Relaxed structures: R3m NiS(02-21) on I-43d Cu15Si4(110)

4 cells of NiS(02-21) on 2 of Cu15Si4(110), with [2-1-10] along [001]; the film is strained by +1.3% and −1.3% in the plane and +0.3% along its normal. The learned potential PET-MAD placed the film on the substrate, for up to three pairs of terminations. DFT then relaxed up to 6 Å on each side of the interface, with the rest of the substrate held and the rest of the film rigid, and the same atoms of each slab alone.

The interface (Cu120Ni60S60Si32), relaxed in r2SCAN+rVV10:
272
Lattice="5.5376 7.8314 0 -11.0753 7.8314 0 0 0 38.4" pbc="T T F"
Cu -2.681 3.767 6.652
Cu -5.45 11.598 6.652
Cu -4.57 5.612 6.804
Cu 3.736 5.612 6.804
Cu -0.811 2.085 6.977
Cu -3.58 9.917 6.977
Cu -6.491 7.349 7.1
Cu 1.815 7.349 7.1
Cu -9.991 8.327 7.244
Cu -1.685 8.327 7.244
Cu -0.474 4.416 7.46
Cu -3.243 12.248 7.46
Cu -7.617 11.151 7.644
Cu 0.689 11.151 7.644
Cu -2.357 6.002 7.73
Cu -5.125 13.833 7.73
Si -5.776 9.529 7.838
Si 2.531 9.529 7.838
Cu -4.107 7.748 7.97
Cu 4.199 7.748 7.97
Cu -6.535 5.087 8.208
Cu 1.771 5.087 8.208
Si 1.13 2.696 8.286
Si -1.639 10.528 8.286
Si -8.48 6.614 8.352
Si -0.173 6.614 8.352
Cu -7.972 8.968 8.664
Cu 0.334 8.968 8.664
Cu -2.689 3.855 9.098
Cu -5.458 11.686 9.098
Si -4.388 5.54 9.158
Si 3.919 5.54 9.158
Cu -1.042 2.027 9.438
Cu -6.228 7.365 9.439
Cu 2.078 7.365 9.439
Cu -3.81 9.858 9.438
Cu -10.148 8.281 9.596
Cu -1.841 8.281 9.596
Cu 0.029 4.519 9.853
Cu -2.74 12.35 9.853
Cu -8.278 11.213 9.986
Cu 0.029 11.213 9.986
Cu -2.09 5.903 10.237
Cu -4.859 13.735 10.237
Cu -6.088 9.688 10.322
Cu 2.218 9.688 10.322
Cu -4.061 7.452 10.517
Cu 4.245 7.452 10.517
Cu -8.24 6.872 10.784
Cu 0.067 6.873 10.784
Cu 0.705 2.487 11.034
Cu -6.055 5.554 11.038
Cu 2.251 5.554 11.038
Cu -2.064 10.319 11.034
Si -1.627 3.577 11.313
Si -4.396 11.408 11.313
Cu -3.817 4.579 11.387
Cu -6.586 12.411 11.387
Cu -8.239 9.214 11.534
Cu 0.068 9.214 11.534
Si -10.341 7.831 11.871
Si -6.187 7.831 11.871
Si -2.034 7.831 11.871
Si 2.119 7.831 11.871
Cu -1.307 1.381 12.212
Cu -4.076 9.212 12.212
Cu 0.353 4.597 12.369
Cu -2.416 12.428 12.369
Si 2.524 3.569 12.471
Si -0.245 11.401 12.471
Cu -3.461 2.447 12.719
Cu -1.878 5.584 12.71
Cu -6.23 10.279 12.719
Cu -4.647 13.416 12.71
Cu -4.076 6.846 12.897
Cu 4.231 6.846 12.897
Cu -8.229 7.436 13.238
Cu 0.078 7.436 13.238
Cu 0.891 1.85 13.398
Cu -1.878 9.681 13.398
Cu -6.23 5.873 13.567
Cu 2.077 5.874 13.567
Cu -1.322 3.414 13.736
Cu -4.091 11.246 13.736
Cu -4.09 4.51 13.896
Cu -6.859 12.341 13.896
Cu -6.019 8.233 14.239
Cu 2.272 8.235 14.253
Cu -10.379 7.352 14.405
Cu -2.053 7.361 14.396
Cu -7.946 9.887 14.403
Cu 0.378 9.903 14.43
Si -0.214 5.546 14.667
Cu -1.321 11.667 14.702
Si -3.011 13.358 14.656
Cu 1.453 3.829 14.754
Cu -1.05 1.189 14.919
Cu -3.798 9.028 14.925
Si -4.416 6.545 15.227
Si 3.867 6.542 15.237
Si -5.763 10.473 15.283
Si -2.991 2.665 15.353
Cu -2.379 5.112 15.513
Cu -5.19 12.923 15.573
Cu -8.196 7.735 15.712
Si 1.121 1.624 15.803
Cu 0.141 7.759 15.765
Si -1.604 9.412 15.802
Cu -0.679 3.43 16.117
Cu -6.526 5.937 16.142
Cu -3.446 11.277 16.093
Cu 1.735 5.935 16.16
Cu -7.413 12.149 16.242
Cu -4.513 4.403 16.425
Cu -2.801 7.329 16.717
Cu -5.402 8.351 16.667
Cu 2.872 8.374 16.676
Cu -5.597 15.161 16.729
Cu -7.508 9.773 16.9
Cu 0.799 9.813 16.972
Cu -0.599 5.866 17.109
Cu -1.193 11.31 17.091
Cu -3.335 13.605 17.07
Cu 1.514 3.491 17.281
Cu -5.411 10.717 17.722
Cu -2.688 2.941 17.836
Cu -3.236 9.531 17.766
Cu -0.548 1.67 17.89
Cu -9.361 8.533 17.901
Cu 3.441 6.286 17.964
Si -7.172 7.444 18.011
Cu -0.966 8.476 18.026
Si 1.187 7.42 18.115
Cu -4.909 6.401 18.163
Cu -5.471 13.089 18.293
Cu -2.745 5.293 18.397
Si -0.594 4.007 18.517
Si -7.524 11.646 18.535
Cu -7.011 5.183 18.692
Si -4.837 4.048 18.826
Si -3.575 11.756 18.816
Cu 1.499 5.214 19.135
Si -2.866 7.546 19.075
Si -5.716 15.36 19.131
Cu 3.072 8.542 19.207
Cu -5.163 8.646 19.215
Cu -9.104 6.589 19.332
Cu -7.61 9.413 19.349
Cu -1.54 10.64 19.29
Cu 1.142 2.631 19.542
Cu -0.664 6.429 19.502
Cu 0.777 9.515 19.483
Ni -1.313 2.786 20.242
Ni -6.729 6.921 20.326
Ni -6.98 12.786 20.36
Ni -1.376 8.591 20.604
S 4.178 7.032 21.008
S -3.464 8.036 21.13
S 2.33 9.972 21.119
S 2.246 4.237 21.219
S -1.403 4.807 21.155
Ni -4.854 3.699 21.313
S -6.869 8.86 21.328
S -8.573 6.13 21.375
S -1.363 10.609 21.442
Ni -3.326 11.716 21.389
Ni -3.394 5.8 21.511
Ni -10.31 7.642 21.481
Ni 0.612 5.699 21.618
Ni 2.149 7.834 21.591
Ni -4.902 9.704 21.608
Ni -8.867 9.871 21.652
S 0.044 1.896 21.849
S -5.493 11.803 21.812
S -5.539 5.764 21.853
S -0.011 7.74 22.02
Ni -2.754 3.81 22.78
Ni 2.74 5.737 22.848
Ni -8.257 7.77 22.887
Ni -2.75 9.748 22.906
S -2.862 5.855 23.698
S 2.711 7.778 23.735
S 0.833 11.073 23.671
S -2.885 11.797 23.725
S -4.737 15.009 23.687
S 0.803 5.181 23.762
S -4.676 9.129 23.765
S -8.373 9.788 23.793
Ni -0.822 0.901 24.002
Ni 0.632 2.95 23.982
Ni -6.331 4.843 23.986
Ni -0.825 6.774 24.007
Ni -4.875 6.88 23.987
Ni 0.648 8.831 24.002
Ni -6.317 10.718 24.003
Ni -4.903 12.782 23.976
S -1.542 2.943 24.441
S -7.036 6.887 24.494
S -1.527 8.834 24.506
S -7.063 12.747 24.46
Ni -4.23 4.875 25.317
Ni 1.309 6.836 25.334
Ni -9.78 8.795 25.329
Ni -4.234 10.763 25.338
S 1.171 3.03 26.196
S -0.681 6.265 26.192
S -4.367 6.946 26.196
S 4.856 8.223 26.192
S 1.171 8.904 26.196
S -6.219 10.181 26.192
S -0.681 12.139 26.192
S -4.367 12.82 26.196
Ni -2.321 1.985 26.498
Ni -0.873 4.047 26.501
Ni -7.858 5.901 26.498
Ni -2.321 7.858 26.498
Ni -6.41 7.963 26.501
Ni -0.873 9.921 26.501
Ni -7.858 11.774 26.498
Ni -6.41 13.836 26.501
S -3.034 4.029 27.023
S 2.504 5.986 27.023
S -8.571 7.944 27.023
S -3.034 9.902 27.023
Ni -0.192 2.019 27.758
Ni -5.729 5.935 27.758
Ni -0.192 7.893 27.758
Ni -5.729 11.808 27.758
S -0.323 4.061 28.683
S -2.16 7.336 28.68
S -5.861 7.976 28.683
S 3.377 9.294 28.68
S -0.323 9.934 28.683
S -7.698 11.252 28.68
S -2.16 13.21 28.68
S -5.861 13.85 28.683
Ni -3.82 3.003 29.022
Ni 1.718 4.961 29.022
Ni -2.326 5.11 29.025
Ni -9.357 6.918 29.022
Ni 3.212 7.068 29.025
Ni -3.82 8.876 29.022
Ni -7.864 9.026 29.025
Ni -2.326 10.984 29.025
S -4.492 5.062 29.373
S 1.046 7.02 29.373
S -10.029 8.978 29.373
S -4.492 10.936 29.373
Ni -1.709 3.092 30.345
Ni -7.247 7.007 30.345
Ni -1.709 8.965 30.345
Ni -7.247 12.881 30.345
Ni -5.349 4.121 31.162
S 1.825 4.444 31.23
S -1.807 5.179 31.235
Ni 0.188 6.079 31.162
Ni -3.892 6.178 31.169
S 3.731 7.137 31.235
Ni -10.887 8.037 31.162
Ni 1.646 8.136 31.169
S -3.713 8.36 31.23
S -7.345 9.095 31.235
Ni -5.349 9.995 31.162
Ni -9.429 10.094 31.169
S 1.825 10.318 31.23
S -1.807 11.052 31.235
Ni -3.892 12.051 31.169
S -3.713 14.233 31.23
S -0.378 2.152 31.816
S -5.915 6.067 31.816
S -0.378 8.025 31.816
S -5.915 11.941 31.816
